Relaxed structures: amorphous SiO2/HfO2 with an oxide layer of 75% Ge and 25% Ho

Each slab has the added oxide between SiO2 below and HfO2 above. Learned potentials melted, quenched and relaxed it. DFT then relaxed only its middle, for up to 12 steps.

A slab (Ge6Hf24Ho2O111Si24), relaxed in r2SCAN:
167
Lattice="10.5 0 0 0 10.5 0 0 0 29" pbc="T T F"
O 3.287 2.171 5.23
O 3.533 9.895 5.174
O 1.272 0.677 5.263
O 3.229 7.18 5.523
O 9.991 2.781 5.617
O 2.45 4.68 5.741
Si 2.821 0.724 5.777
O 5.011 3.895 5.918
O 9.232 0.253 5.966
Si 0.002 1.269 6.024
O 7.404 2.807 6.073
Si 3.462 3.5 6.137
Si 3.416 8.642 6.205
Si 2.376 6.126 6.435
Si 8.826 3.444 6.545
O 8.62 5.064 6.644
O 0.836 6.633 6.597
Si 6.089 3.212 6.921
O 1.993 8.897 7
O 4.726 8.61 7.138
O 7.237 9.408 7.092
O 6.768 6.92 7.337
Si 8.752 9.887 7.266
O 3.221 0.674 7.383
O 9.786 8.64 7.438
Si 0.744 7.982 7.527
O 0.48 1.343 7.583
O 5.498 1.942 7.743
O 3.233 3.182 7.736
Si 7.53 5.58 7.759
Si 6.188 8.374 7.755
O 3.021 6.167 7.95
O 6.457 4.384 7.972
O 9.069 2.975 8.087
Si 3.953 1.817 8.285
O 8.807 0.345 8.585
Si 9.789 1.639 8.644
O 1.123 7.563 9.065
O 8.248 5.867 9.18
Si 2.608 6.948 9.344
O 6.185 8.415 9.365
O 3.619 8.159 9.692
O 3.802 1.593 9.846
O 10.206 1.897 10.174
O 0.938 4.169 10.539
Si 5.008 8.484 10.468
Si 7.987 5.432 10.712
O 2.681 6.021 10.672
O 8.767 4.017 10.928
O 6.392 5.379 11.048
O 5.061 10.032 10.974
Si 10.189 3.25 11.079
Si 4.03 0.73 11.177
Si 2.046 4.807 11.52
O 2.607 10.483 11.545
O 8.69 6.582 11.665
O 5.15 7.577 11.773
O 3.267 3.857 12.002
O 4.511 1.674 12.375
Ge 5.436 5.964 12.493
O 0.088 2.916 12.598
O 7.552 8.696 12.751
O 1.343 5.302 12.932
Si 4.295 3.136 13.034
Si 2.032 10.147 12.979
O 5.672 4.008 13.099
Si 8.156 7.18 13.056
O 1.73 8.707 13.428
O 6.88 6.237 13.565
O 9.005 4.6 13.709
O 4.153 6.139 13.727
O 1.948 0.972 13.803
Ge 0.183 4.23 13.899
Ge 6.79 9.308 14.172
O 6.053 0.407 14.252
O 9.083 7.394 14.331
Ho 2.238 6.84 14.527
O 3.76 2.932 14.566
Hf 7.281 4.298 14.562
O 7.629 2.413 15.055
O 0.854 3.114 15.072
Si 1.274 1.567 15.193
O 8.134 10.175 15.211
O 0.01 0.57 15.329
O 0.432 5.714 15.261
O 6.052 8.302 15.265
Si 7.033 0.992 15.427
O 5.634 4.564 15.825
Ge 9.534 6.592 15.918
O 8.102 5.437 16.045
Ge 4.091 3.767 16.075
O 3.157 8.03 16.098
Ho 5.106 6.716 16.181
Ge 9.614 9.913 16.223
O 3.091 5.198 16.343
O 2.293 1.385 16.383
O 10.18 8.311 16.382
O 6.667 0.887 16.964
O 4.147 3.023 17.689
O 9.245 0.194 17.77
O 9.562 6.302 17.753
O 6.628 6.703 17.843
O 6.724 3.461 18.03
Hf 2.919 8.643 17.975
O 4.031 10.396 18.015
O 9.238 3.35 18.067
O 1.673 3.451 18.216
Hf 7.838 5.137 18.248
O 4.1 6.849 18.184
Hf 2.591 1.508 18.345
Hf 7.884 1.831 18.305
O 1.453 10.018 18.399
Hf 2.538 5.306 18.464
O 1.569 7.173 18.513
Hf 0.105 3.393 19.541
Hf 5.297 3.385 19.523
Hf 10.369 6.794 19.537
Hf 10.358 10.448 19.548
Hf 5.554 7.048 19.565
O 6.473 8.82 19.568
Hf 5.26 10.345 19.599
O 6.421 1.553 19.671
O 1.093 1.597 19.755
O 6.389 5.15 19.838
O 3.811 4.879 19.927
O 1.081 5.165 19.897
O 9.086 1.566 20.003
O 3.882 1.704 19.988
O 9.052 5.196 19.992
O 9.572 8.619 19.97
O 3.877 8.66 19.983
O 5.041 3.373 21.658
O 10.294 3.368 21.674
O 5.042 6.875 21.654
O 10.293 6.87 21.674
O 5.04 10.376 21.657
O 10.292 10.366 21.671
O 2.516 3.373 21.856
O 7.768 3.376 21.862
O 2.513 6.873 21.851
O 7.77 6.878 21.863
O 2.513 10.37 21.852
O 7.766 10.379 21.864
Hf 3.633 1.623 22.139
Hf 3.632 5.125 22.138
Hf 3.632 8.623 22.136
Hf 8.884 1.626 22.158
Hf 8.885 5.126 22.158
Hf 8.884 8.629 22.157
Hf 6.294 3.377 23.245
Hf 6.294 6.878 23.243
Hf 6.293 10.378 23.246
Hf 1.053 3.37 23.253
Hf 1.052 6.871 23.253
Hf 1.052 10.369 23.251
O 5.003 1.629 23.614
O 10.261 1.62 23.627
O 5.001 5.13 23.612
O 10.257 5.118 23.631
O 5.001 8.627 23.61
O 10.257 8.626 23.63
O 2.203 1.619 23.67
O 7.444 1.629 23.68
O 2.199 5.124 23.67
O 7.441 5.128 23.675
O 2.201 8.618 23.671
O 7.441 8.629 23.676

A slab (Ge6Hf24Ho2O111Si24), relaxed in r2SCAN:
167
Lattice="10.5 0 0 0 10.5 0 0 0 29" pbc="T T F"
O 6.418 1.572 5.35
O 6.151 4.342 5.376
O 4.098 6.416 5.351
O 1.29 6.825 5.396
O 8.534 3.008 5.523
O 9.166 7.465 5.496
O 7.341 9.453 5.657
O 0.769 2.7 5.922
Si 6.956 3.012 5.92
O 6.619 6.899 5.928
O 4.811 10.078 5.915
O 10.021 4.987 5.985
Si 5.498 5.743 5.984
Si 6.309 0.128 6.11
Si 10.364 6.546 6.126
Si 2.75 7.057 6.09
Si 7.791 7.989 6.21
Si 9.867 3.431 6.331
O 2.774 8.665 6.321
O 2.642 0.963 6.38
Si 3.431 10.082 6.744
Si 2.055 2.389 6.878
O 3.116 3.634 6.899
O 5.06 5.32 7.49
O 2.64 6.227 7.484
O 6.863 2.955 7.553
O 6.517 0.387 7.695
O 10.346 6.828 7.737
Si 3.524 4.917 7.843
O 8.091 8.083 7.818
O 9.66 3.035 7.906
O 1.585 2.335 8.437
O 3.594 10.123 8.351
Si 6.589 1.735 8.58
Si 9.029 7.041 8.657
O 8.13 5.674 8.831
Si 0.17 2.724 9.095
O 5.249 2.278 9.412
O 3.634 4.423 9.387
O 1.079 9.828 9.466
Si 2.703 9.628 9.606
O 7.632 1.399 9.743
O 0.108 4.057 9.981
O 2.957 8.06 9.966
O 10.306 1.535 10.082
Si 4.883 3.677 10.157
O 6.201 4.597 10.239
Si 7.298 5.75 10.248
O 9.661 7.357 10.15
O 6.723 7.264 10.375
Si 0.076 0.028 10.556
O 9.089 9.923 10.686
O 3.153 10.479 10.919
Si 7.753 0.319 10.951
O 6.503 9.791 11.011
O 8.3 5.685 11.534
Si 3.263 7.595 11.499
Si 0.182 3.978 11.592
Si 9.634 6.641 11.632
Si 6.321 8.279 11.588
O 4.371 3.584 11.727
O 2.936 6.041 11.661
O 4.787 7.885 11.84
O 1.631 3.338 11.942
O 0.783 0.06 12.016
O 0.27 5.53 12.009
O 7.841 1.151 12.315
O 9.565 3.137 12.324
Ge 2.91 4.433 12.277
Si 2.322 10.173 12.297
O 2.401 8.544 12.53
O 9.937 7.679 12.84
O 7.079 8.15 13.013
Si 8.283 2.526 13.082
O 7.081 3.564 13.192
O 2.972 0.527 13.488
O 3.165 4.372 13.994
Ho 5.32 3.849 14.309
O 4.737 8.924 14.306
Ge 0.051 7.135 14.44
Ge 4.282 0.131 14.57
O 5.41 1.464 14.627
O 8.693 2.035 14.579
O 1.616 6.219 14.697
O 6.082 6.073 14.875
O 9.209 6.085 14.91
Hf 6.454 8.171 14.902
O 0.62 8.496 15.339
O 7.093 9.912 15.63
Ge 2.276 4.776 15.673
Hf 7.264 1.382 15.753
Ho 2.648 8.058 15.91
Hf 7.675 5.502 15.959
O 6.585 3.454 16.065
O 3.563 10.188 16.079
O 0.85 3.883 16.212
O 3.806 3.895 16.226
O 7.638 7.342 16.877
O 2.606 5.95 17.087
O 4.982 8.049 17.058
O 8.576 1.647 17.411
O 5.974 1.307 17.498
O 8.728 4.675 17.476
O 0.646 1.31 17.649
Hf 10.133 3.179 17.647
O 3.593 1.59 17.667
Hf 5.007 3.156 17.655
O 5.872 5.233 17.751
O 2.679 8.795 17.939
Hf 4.627 10.135 17.869
O 10.193 8.759 18.17
Ge 5.187 6.792 18.263
Ge 10.354 10.486 18.437
Hf 8.022 8.274 18.735
O 6.587 9.842 18.782
O 1.205 3.462 18.924
Hf 2.364 5.156 19.022
Hf 7.411 1.389 19.07
Hf 2.34 1.671 19.116
O 6.488 3.206 19.179
Hf 7.641 4.981 19.173
O 3.734 3.453 19.426
O 3.88 6.607 19.445
O 6.536 6.991 19.365
Hf 1.532 8.398 19.396
O 9.044 3.27 19.539
O 1.088 6.516 19.477
O 8.951 10.482 19.514
O 3.849 0.011 19.618
O 8.936 6.679 19.564
O 1.138 10.445 19.676
O 2.62 1.557 21.194
O 7.87 1.556 21.197
O 2.62 5.059 21.195
O 7.87 5.057 21.197
O 2.621 8.556 21.194
O 7.871 8.555 21.196
O 5.149 1.556 21.392
O 10.398 1.554 21.397
O 5.149 5.055 21.391
O 10.398 5.053 21.395
O 5.149 8.556 21.391
O 10.399 8.554 21.394
Hf 4.037 3.306 21.677
Hf 9.286 3.303 21.683
Hf 4.036 6.806 21.677
Hf 9.286 6.803 21.682
Hf 4.038 10.307 21.679
Hf 9.288 10.302 21.681
Hf 1.374 1.553 22.782
Hf 6.623 1.554 22.782
Hf 1.374 5.053 22.782
Hf 6.623 5.055 22.782
Hf 1.375 8.552 22.781
Hf 6.622 8.555 22.781
O 2.669 3.305 23.15
O 0.228 3.304 23.209
O 5.478 3.307 23.205
O 7.919 3.306 23.155
O 0.23 6.803 23.206
O 2.67 6.806 23.153
O 5.478 6.806 23.203
O 7.919 6.806 23.156
O 0.229 10.302 23.207
O 2.671 10.305 23.151
O 5.478 10.306 23.204
O 7.92 10.304 23.154

A slab (Ge6Hf24Ho2O111Si24), relaxed in r2SCAN:
167
Lattice="10.5 0 0 0 10.5 0 0 0 29" pbc="T T F"
O 5.259 4.156 5.22
O 2.559 4.74 5.15
O 4.433 6.752 5.164
O 10.474 4.151 5.487
Si 4.066 5.213 5.598
O 2.59 8.597 5.597
O 5.955 1.586 5.705
O 5.133 9.379 5.66
O 7.864 3.404 5.898
O 10.284 9.016 5.875
Si 4.122 8.143 6.003
Si 6.244 3.152 6.084
Si 1.242 4.993 6.102
O 0.971 6.608 6.133
O 7.634 10.082 6.161
Si 6.064 0.06 6.318
Si 1.165 8.214 6.304
Si 9.262 3.897 6.562
Si 8.955 9.348 6.801
O 3.843 5.244 7.197
O 9.126 5.378 7.204
O 8.441 7.936 7.374
O 5.896 3.523 7.63
O 4.256 7.725 7.601
O 1.379 4.453 7.654
O 5.434 0.229 7.818
O 9.848 2.943 7.777
O 1.408 8.662 7.838
O 6.817 6.023 7.978
O 9.446 10.3 8.015
Si 8.358 6.497 8.054
Si 3.867 6.323 8.391
Si 6.134 4.733 8.692
Si 0.545 3.571 8.751
O 1.756 2.501 9.102
O 2.447 6.578 9.112
Si 5.584 0.716 9.348
Si 1.831 8.073 9.283
O 4.514 1.954 9.404
O 4.862 5.511 9.399
Si 8.73 0.25 9.459
O 7.217 0.892 9.466
O 8.898 6.696 9.557
O 7.139 4.227 9.845
Si 3.019 2.183 10.062
O 2.988 8.857 10.056
O 10.364 3.872 10.188
O 0.527 8.1 10.203
O 8.644 9.319 10.231
O 9.628 1.317 10.306
Si 9.456 7.941 10.437
O 5.072 10.234 10.563
O 2.649 0.805 10.834
O 3.193 3.369 11.114
Si 3.526 9.983 11.065
Si 9.815 2.674 11.187
Si 7.124 4.084 11.462
O 8.437 3.211 11.864
O 5.779 3.334 11.853
O 9.327 7.522 11.977
O 7.227 5.535 12.227
Si 4.222 3.499 12.381
O 0.318 2.387 12.455
O 3.319 9.525 12.61
O 0.877 5.009 12.914
O 3.991 4.987 12.898
Ge 8.128 6.865 13.014
O 3.973 2.304 13.421
O 1.28 7.972 13.453
O 6.879 7.71 13.749
Ge 0.645 3.477 13.791
Ho 5.178 6.333 13.893
Ge 0.668 6.424 13.899
Si 2.689 8.736 13.888
O 7.87 1.263 14.246
O 9.392 6.432 14.238
O 3.68 7.67 14.478
O 6.703 4.042 14.641
O 9.643 3.655 14.796
Ge 8.033 2.922 14.872
O 1.893 3.205 14.982
O 2.299 9.852 15.075
Ho 3.62 1.424 15.241
O 5.499 0.473 15.346
O 1.027 5.82 15.539
Si 7.05 0.638 15.575
O 4.515 5.407 15.724
Hf 2.672 4.792 16.3
Hf 9.332 5.83 16.326
O 7.474 2.073 16.442
O 7.802 9.94 16.358
Hf 5.99 4.361 16.598
O 8.112 7.328 16.561
O 4.356 3.015 16.724
O 8.037 4.52 16.79
Ge 1.674 9.43 16.773
O 0.555 8.113 17.026
O 0.905 0.438 17.184
Si 7.76 8.665 17.386
O 3.157 9.029 17.678
O 1.962 3.784 17.797
O 2.988 6.092 17.935
O 5.877 5.957 17.95
O 3.103 1.221 18.146
O 10.056 5.814 18.142
O 6.273 8.667 18.116
O 5.941 0.998 18.202
O 9.72 2.751 18.339
O 6.183 3.427 18.436
Hf 4.481 7.451 18.439
Hf 1.099 2.044 18.486
Ge 4.563 2.198 18.514
Hf 7.825 2.185 18.623
O 8.779 8.838 18.634
Hf 10.458 7.758 18.952
O 4.052 3.532 19.583
Hf 2.59 4.879 19.65
O 1.353 8.825 19.662
Hf 2.8 10.148 19.686
Hf 6.113 10.146 19.716
Hf 9.787 4.576 19.787
Hf 6.406 5.056 19.754
O 4.467 8.862 19.9
O 1.021 3.614 20.04
O 7.981 3.638 20.015
O 7.786 0.826 20.052
O 1.284 0.989 20.121
O 4.515 6.188 20.117
O 8.032 6.162 20.121
O 4.561 0.939 20.194
O 0.875 6.204 20.163
O 2.752 5.001 21.816
O 6.254 5.002 21.816
O 9.755 5.001 21.815
O 2.754 10.25 21.818
O 6.252 10.251 21.817
O 9.756 10.251 21.818
O 2.754 2.276 22.01
O 6.254 2.276 22.012
O 9.751 2.277 22.009
O 2.753 7.528 22.008
O 6.254 7.528 22.011
O 9.753 7.527 22.009
Hf 1.002 1.161 22.299
Hf 4.503 1.161 22.3
Hf 8.002 1.162 22.301
Hf 1.002 6.412 22.298
Hf 4.503 6.412 22.298
Hf 8.003 6.412 22.299
Hf 2.754 3.747 23.399
Hf 6.254 3.748 23.399
Hf 9.753 3.748 23.399
Hf 2.753 8.997 23.4
Hf 6.254 8.998 23.401
Hf 9.755 8.997 23.401
O 1.002 2.6 23.822
O 4.503 2.6 23.825
O 8.003 2.6 23.828
O 1.002 5.042 23.773
O 4.502 5.042 23.773
O 8.005 5.041 23.772
O 1.004 7.849 23.824
O 4.502 7.85 23.824
O 8.004 7.849 23.826
O 1.004 10.292 23.775
O 4.503 10.291 23.776
O 8.003 10.29 23.775

A slab (Ge6Hf24Ho2O111Si24), relaxed in r2SCAN:
167
Lattice="10.5 0 0 0 10.5 0 0 0 29" pbc="T T F"
O 8.712 0.802 5.216
O 0.924 1.578 5.33
O 3.571 0.845 5.383
O 3.072 6.178 5.371
O 9.361 3.34 5.458
O 2.744 3.464 5.471
O 6.132 10.405 5.614
O 8.337 8.736 5.657
Si 9.87 1.815 5.795
O 0.664 5.128 5.779
O 4.128 8.732 5.841
Si 2.43 1.911 5.899
O 8.807 6.131 5.867
Si 2.249 4.91 6.02
Si 7.721 10.218 5.959
Si 4.583 10.281 6.141
Si 9.651 4.77 6.201
Si 3.612 7.319 6.428
Si 8.448 7.494 6.697
O 4.711 6.505 7.306
O 9.931 1.533 7.399
O 7.008 7.413 7.391
O 2.352 7.602 7.437
O 2.51 1.845 7.527
O 2.392 4.998 7.645
O 7.852 10.403 7.572
O 4.439 0.126 7.743
O 9.295 4.494 7.774
O 9.434 7.773 7.975
O 7.606 2.42 8.068
O 6.715 4.896 8.156
Si 6.062 6.389 8.166
Si 8.604 1.15 8.252
Si 3.667 1.329 8.545
Si 7.96 3.932 8.526
Si 2.115 6.365 8.476
O 4.771 2.489 8.921
O 0.628 6.347 9.072
Si 10.117 7.562 9.402
O 5.843 6.891 9.648
O 3.009 0.518 9.743
O 8.968 0.789 9.774
O 0.378 8.976 9.822
O 2.923 6.668 9.91
O 8.419 3.826 10.076
Si 4.386 3.044 10.485
O 2.838 3.63 10.477
O 9.243 7.013 10.656
O 5.443 4.062 11.02
O 0.349 3.102 11.211
Si 3.48 0.386 11.27
Si 8.725 0.506 11.336
Si 0.804 9.438 11.345
Si 9.251 3.426 11.392
Si 2.277 6.798 11.423
Ho 5.433 6.097 11.478
O 7.375 10.092 11.53
O 4.201 1.803 11.586
Si 1.703 3.903 11.602
O 4.683 9.841 11.627
O 1.391 5.48 11.695
O 1.312 8.006 11.907
O 9.976 10.163 11.948
O 2.044 10.406 11.864
O 8.624 2.01 12.016
Si 8.81 6.335 12.084
O 9.209 4.748 12.312
O 7.262 6.455 12.311
O 3.555 6.929 12.396
Si 6.075 9.79 12.448
O 2.323 3.566 13.08
O 9.556 7.158 13.3
O 5.87 8.508 13.45
O 6.344 0.369 13.676
O 6.38 3.102 13.941
O 4.754 5.51 14.315
Ho 4.022 7.517 14.433
Ge 7.019 1.666 14.644
O 0.924 2.032 14.775
Ge 2.167 3.308 14.779
Si 9.002 7.504 14.763
Ge 5.222 4.015 14.926
O 8.224 8.902 14.93
O 4.168 9.788 14.938
O 8.697 1.253 14.957
O 9.236 3.869 15.212
O 7.89 6.372 15.235
O 3.83 3.003 15.328
Hf 6.391 9.399 15.364
Ge 9.922 2.307 15.587
O 10.212 7.471 15.835
O 1.477 4.408 15.968
Ge 8.099 4.889 16.04
O 6.321 0.897 16.098
O 5.494 7.838 16.156
O 6.472 4.158 16.276
O 2.488 8.133 16.26
Ge 3.224 9.783 16.365
O 1.977 0.428 16.693
O 10.262 2.254 17.406
Hf 0.773 7.91 17.395
O 8.852 5.027 17.61
Hf 0.661 4.275 17.783
O 7.049 9.472 17.78
O 4.401 9.82 17.755
O 9.962 9.513 17.905
O 4.873 2.461 18.03
O 5.546 5.87 18.014
O 7.439 2.468 18.07
Hf 6.199 0.839 18.225
Hf 5.828 7.748 18.172
O 0.546 6.192 18.328
Hf 0.859 0.5 18.364
Hf 6.112 4.105 18.521
O 2.139 3.481 18.661
O 1.821 9.094 18.742
O 7.642 7.424 19.113
Hf 8.598 9.3 19.407
Hf 9.043 5.958 19.534
O 2.345 0.885 19.628
Hf 3.586 2.538 19.558
Hf 8.73 2.494 19.591
Hf 3.506 9.639 19.646
O 7.618 0.611 19.697
O 10.149 4.094 19.808
O 7.62 4.338 19.845
O 10.106 0.885 19.939
O 4.792 8.073 19.862
O 4.889 0.713 19.964
O 9.927 7.788 20.044
O 4.827 4.062 20.051
O 3.631 2.487 21.656
O 8.886 2.505 21.655
O 3.637 5.976 21.662
O 8.889 6.004 21.654
O 3.631 9.499 21.665
O 8.883 9.493 21.663
O 6.16 2.496 21.843
O 6.162 5.992 21.845
O 0.908 2.498 21.857
O 0.916 5.999 21.854
O 0.909 9.495 21.87
O 6.155 9.497 21.859
Hf 5.04 0.747 22.146
Hf 10.297 0.748 22.148
Hf 5.04 4.242 22.14
Hf 10.296 4.25 22.141
Hf 5.048 7.742 22.143
Hf 10.296 7.745 22.153
Hf 2.38 2.494 23.245
Hf 7.625 2.5 23.236
Hf 2.38 5.99 23.247
Hf 7.63 5.995 23.236
Hf 7.628 9.498 23.244
Hf 2.381 9.494 23.253
O 3.67 0.747 23.622
O 8.916 0.754 23.61
O 3.67 4.233 23.616
O 8.917 4.254 23.607
O 3.672 7.737 23.61
O 8.92 7.746 23.619
O 1.229 0.748 23.678
O 6.477 0.753 23.669
O 1.227 4.248 23.674
O 6.475 4.247 23.665
O 1.232 7.74 23.683
O 6.481 7.743 23.668

A slab (Ge6Hf24Ho2O111Si24), relaxed in r2SCAN:
167
Lattice="10.5 0 0 0 10.5 0 0 0 29" pbc="T T F"
O 4.519 5.859 5.128
O 4.384 8.617 5.23
O 6.736 7.377 5.267
O 4.951 3.143 5.463
O 8.844 5.83 5.606
O 5.227 0.574 5.665
Si 5.155 7.275 5.651
O 8.979 3.137 5.804
O 2.621 10.382 5.917
O 0.638 4.596 6.062
Si 4.517 4.554 6.119
Si 4.161 9.939 6.136
Si 8.043 7.101 6.202
O 8.569 0.456 6.311
Si 9.541 4.578 6.321
O 9.036 8.365 6.264
O 1.422 2.11 6.372
Si 5.426 1.963 6.48
Si 8.461 1.982 6.826
O 3.075 4.313 6.813
Si 1.624 3.633 6.926
Si 1.598 0.597 6.953
O 6.899 2.22 7.045
Si 9.264 9.726 7.101
O 0.322 10.137 7.145
O 5.689 4.797 7.226
O 5.017 7.252 7.278
O 7.51 6.721 7.7
O 4.508 1.939 7.834
O 4.37 9.854 7.776
O 9.303 4.631 7.955
Si 6.006 6.187 7.998
O 9.339 2.092 8.208
O 2.257 0.732 8.431
O 1.1 3.578 8.479
Si 3.866 0.668 8.617
O 8.564 9.489 8.568
Si 10.008 3.449 8.84
O 5.755 6.056 9.557
O 4.387 0.525 10.109
Si 8.756 9.88 10.139
O 9.58 3.566 10.363
O 10.274 10.397 10.432
O 7.645 0.547 10.57
O 3.408 6.049 10.783
Si 5.041 6.282 10.981
O 1.573 1.703 11.233
O 0.607 5.52 11.192
O 8.447 8.656 11.195
Si 1.031 0.151 11.433
O 2.211 9.587 11.412
O 5.195 7.777 11.509
Ho 4.286 9.653 11.623
Si 9.94 4.454 11.653
Si 2.179 5.584 11.704
O 5.712 5.104 11.93
Si 7.406 1.026 12.098
O 2.624 4.064 12.096
O 7.459 2.625 12.267
O 8.596 5.089 12.31
Si 1.658 2.826 12.393
O 0.168 3.439 12.691
Ge 7.053 4.312 12.696
O 5.85 0.69 12.775
Si 8.548 8.839 12.83
O 8.33 0.008 12.986
O 0.44 0.128 12.975
O 2.065 6.588 12.983
O 10.003 8.178 13.243
O 2.117 2.12 13.785
O 7.467 8.219 13.831
Ge 0.752 7.214 13.927
Ge 0.822 1.091 14.342
Si 5.753 0.846 14.407
O 6.573 4.266 14.375
O 0.011 5.91 14.857
O 9.9 1.836 14.955
O 1.738 8.229 14.961
O 5.163 9.968 15.015
O 7.121 1.388 15.105
O 4.744 1.899 15.175
O 4.739 7.114 15.509
O 1.596 0.252 15.657
Ho 6.481 8.242 15.683
O 1.24 3.597 15.945
Ge 8.7 1.45 16.122
Hf 6.098 3.355 16.052
Si 0.61 5.133 16.156
Si 1.752 9.248 16.168
O 8.7 10.128 16.282
O 8.085 3.127 16.425
O 2.023 5.84 16.527
O 4.223 4.316 16.555
Hf 4.493 0.43 16.9
Ge 2.674 3.515 16.925
Hf 3.929 6.347 16.999
O 3.093 9.275 17.12
O 9.974 4.978 17.305
O 0.684 8.877 17.334
O 2.959 1.831 17.39
O 5.97 9.613 17.388
Ge 9.434 9.137 17.518
O 5.812 1.876 17.577
O 8.813 7.534 17.638
O 9.408 1.801 17.905
O 6.636 4.504 17.907
O 5.616 7.138 18.111
Hf 8.59 3.871 18.258
O 2.364 3.901 18.641
O 2.701 7.056 18.587
O 4.2 0.266 19.049
O 9.367 9.711 19.139
Hf 2.399 8.995 19.214
Hf 5.927 9.038 19.28
O 1.325 0.256 19.359
Hf 2.538 1.909 19.481
Hf 6.248 5.902 19.517
Hf 6.014 1.753 19.575
O 8.249 5.347 19.648
Hf 9.559 6.88 19.563
O 6.996 0.108 19.739
Hf 9.817 1.042 19.701
O 4.421 5.309 19.84
O 0.436 5.519 19.802
Hf 2.403 5.596 19.878
O 7.839 2.674 19.952
O 7.433 7.805 20.049
O 0.675 2.564 20.142
O 0.793 8.12 20.117
O 4.269 2.655 20.186
O 4.167 8.447 20.151
O 2.471 1.494 21.748
O 5.964 1.492 21.749
O 9.458 1.492 21.75
O 2.468 6.75 21.723
O 5.961 6.745 21.727
O 9.46 6.747 21.724
O 2.468 4.02 21.933
O 5.963 4.018 21.943
O 9.464 4.017 21.939
O 2.47 9.277 21.921
O 5.973 9.275 21.924
O 9.468 9.275 21.922
Hf 0.716 2.906 22.231
Hf 4.215 2.902 22.235
Hf 7.713 2.904 22.236
Hf 0.719 8.16 22.201
Hf 4.22 8.158 22.203
Hf 7.718 8.157 22.206
Hf 2.471 0.236 23.325
Hf 5.971 0.236 23.328
Hf 9.468 0.236 23.327
Hf 2.467 5.498 23.312
Hf 5.964 5.498 23.319
Hf 9.465 5.498 23.314
O 0.717 1.531 23.701
O 4.217 1.53 23.71
O 7.713 1.532 23.711
O 0.718 4.351 23.748
O 0.715 6.79 23.673
O 4.213 6.79 23.68
O 7.713 6.791 23.682
O 0.72 9.588 23.739
O 4.221 9.586 23.739
O 7.722 9.587 23.745
O 4.212 4.348 23.756
O 7.716 4.351 23.754
